Relaxed structures from a DFT study of one Ru atom on free-standing graphene with a single C vacancy, at 2% biaxial tension

They can include metastable forms and reference structures, such as a clean host or a free molecule. Learned potentials proposed many of the starting structures, and made any amorphous part.

A slab (C71Ru, net moment 2 μB), relaxed in r2SCAN+rVV10:
72
Lattice="15.0231 0 0 -7.5115 13.0104 0 0 0 14" pbc="T T F"
C 5.026 0 6.328
C 7.509 0.002 6.3
C 9.993 0 6.327
C 5.013 1.445 6.335
C 7.51 1.446 6.307
C 10.006 1.445 6.336
C 6.26 2.17 6.315
C 8.76 2.17 6.315
C 3.757 3.621 6.333
C 6.259 3.615 6.313
C 8.761 3.615 6.314
C 11.263 3.621 6.335
C 5.007 4.339 6.312
C 7.509 4.338 6.31
C 10.012 4.339 6.314
C -2.516 4.355 6.326
C -0.002 4.359 6.349
C 2.512 4.355 6.324
C -2.508 5.792 6.299
C -0.002 5.794 6.302
C 2.505 5.792 6.296
C 5.006 5.783 6.302
C 7.51 5.782 6.311
C 10.014 5.783 6.305
C -1.255 6.512 6.291
C 1.251 6.512 6.289
C 3.754 6.506 6.294
C 6.258 6.504 6.31
C 8.762 6.504 6.312
C 11.265 6.506 6.297
C -3.751 7.945 6.299
C 3.748 7.945 6.295
C 6.254 7.946 6.33
C 8.766 7.946 6.332
C -1.252 7.953 6.283
C 1.248 7.953 6.281
C -4.999 8.657 6.325
C -2.501 8.67 6.292
C -0.002 8.674 6.281
C 2.497 8.671 6.289
C 4.995 8.657 6.322
C -2.496 10.114 6.304
C -0.002 10.117 6.284
C 2.493 10.114 6.302
C -1.248 10.84 6.293
C 1.244 10.84 6.292
C 3.735 10.832 6.348
C -1.244 12.286 6.301
C 1.241 12.286 6.301
C 3.757 2.171 6.371
C 11.262 2.171 6.372
C -1.265 3.647 6.374
C 1.261 3.647 6.372
C 7.51 8.671 6.367
C -4.987 10.094 6.373
C 4.983 10.094 6.37
C -3.739 10.832 6.351
C -3.724 12.281 6.375
C 3.72 12.281 6.374
C 2.515 1.453 6.487
C 12.504 1.454 6.488
C -1.271 2.221 6.515
C 1.267 2.221 6.513
C 7.51 10.105 6.484
C -6.225 10.802 6.514
C 6.221 10.802 6.511
C -4.956 13 6.516
C 4.952 13 6.515
C -0.002 1.601 6.748
C 6.124 12.211 6.748
C -6.127 12.211 6.752
Ru 15.02 0.002 7.719
